Relaxed crystal structures

CdPdTeO6 (P-31c), relaxed in r2SCAN+rVV10:
{"group": "P-31c", "cell": {"a": 5.155, "c": 9.581}, "sites": [["Cd", "2b", 0, 0, 0], ["Pd", "2c", "1/3", "2/3", 0.25], ["Te", "2d", "2/3", "1/3", 0.25], ["O", "12i", 0.0081, 0.3674, 0.6383]]}

ZnPtTeO6 (P-31c), relaxed in r2SCAN+rVV10:
{"group": "P-31c", "cell": {"a": 5.127, "c": 8.812}, "sites": [["Zn", "2b", 0, 0, 0], ["Pt", "2c", "1/3", "2/3", 0.25], ["Te", "2d", "2/3", "1/3", 0.25], ["O", "12i", 0.009, 0.3535, 0.6308]]}

HgPtTeO6 (P-31c), relaxed in r2SCAN+rVV10:
{"group": "P-31c", "cell": {"a": 5.226, "c": 9.756}, "sites": [["Hg", "2b", 0, 0, 0], ["Pt", "2c", "1/3", "2/3", 0.25], ["Te", "2d", "2/3", "1/3", 0.25], ["O", "12i", 0.0081, 0.3702, 0.6405]]}

CdPtSeO6 (P-31c), relaxed in r2SCAN+rVV10:
{"group": "P-31c", "cell": {"a": 5.035, "c": 9.503}, "sites": [["Cd", "2b", 0, 0, 0], ["Pt", "2c", "1/3", "2/3", 0.25], ["Se", "2d", "2/3", "1/3", 0.25], ["O", "12i", 0.0258, 0.3784, 0.6419]]}

ZnPdSeO6 (P-31c), relaxed in r2SCAN+rVV10:
{"group": "P-31c", "cell": {"a": 4.923, "c": 8.809}, "sites": [["Zn", "2b", 0, 0, 0], ["Pd", "2c", "1/3", "2/3", 0.25], ["Se", "2d", "2/3", "1/3", 0.25], ["O", "12i", 0.026, 0.3691, 0.6337]]}

HgPdSeO6 (P-31c), relaxed in r2SCAN+rVV10:
{"group": "P-31c", "cell": {"a": 5.021, "c": 9.767}, "sites": [["Hg", "2b", 0, 0, 0], ["Pd", "2c", "1/3", "2/3", 0.25], ["Se", "2d", "2/3", "1/3", 0.25], ["O", "12i", 0.0255, 0.3833, 0.6439]]}

ZnPtSeO6 (P-31c), relaxed in r2SCAN+rVV10:
{"group": "P-31c", "cell": {"a": 4.969, "c": 8.754}, "sites": [["Zn", "2b", 0, 0, 0], ["Pt", "2c", "1/3", "2/3", 0.25], ["Se", "2d", "2/3", "1/3", 0.25], ["O", "12i", 0.0257, 0.3674, 0.6336]]}

HgPdTeO6 (P-31c), relaxed in r2SCAN+rVV10:
{"group": "P-31c", "cell": {"a": 5.185, "c": 9.781}, "sites": [["Hg", "2b", 0, 0, 0], ["Pd", "2c", "1/3", "2/3", 0.25], ["Te", "2d", "2/3", "1/3", 0.25], ["O", "12i", 0.0076, 0.3711, 0.6401]]}

CdPdSeO6 (P-31c), relaxed in r2SCAN+rVV10:
{"group": "P-31c", "cell": {"a": 4.994, "c": 9.54}, "sites": [["Cd", "2b", 0, 0, 0], ["Pd", "2c", "1/3", "2/3", 0.25], ["Se", "2d", "2/3", "1/3", 0.25], ["O", "12i", 0.0263, 0.3806, 0.6418]]}

ZnPdTeO6 (P-31c), relaxed in r2SCAN+rVV10:
{"group": "P-31c", "cell": {"a": 5.079, "c": 8.879}, "sites": [["Zn", "2b", 0, 0, 0], ["Pd", "2c", "1/3", "2/3", 0.25], ["Te", "2d", "2/3", "1/3", 0.25], ["O", "12i", 0.008, 0.3541, 0.6308]]}

ZnPdTeO6 (P42nm), relaxed in r2SCAN+rVV10:
{"group": "P4_2nm", "cell": {"a": 4.59, "c": 9.226}, "sites": [["Zn", "2a", 0, 0, 0], ["Pd", "2a", 0, 0, 0.3325], ["Te", "2a", 0, 0, 0.6678], ["O", "4c", 0.1889, 0.1889, 0.5037], ["O", "4c", 0.1936, 0.1936, 0.8275], ["O", "4c", 0.2006, 0.2006, 0.1671]]}

CdPtTeO6 (P-31c), relaxed in r2SCAN+rVV10:
{"group": "P-31c", "cell": {"a": 5.199, "c": 9.521}, "sites": [["Cd", "2b", 0, 0, 0], ["Pt", "2c", "1/3", "2/3", 0.25], ["Te", "2d", "2/3", "1/3", 0.25], ["O", "12i", 0.0089, 0.3663, 0.6384]]}
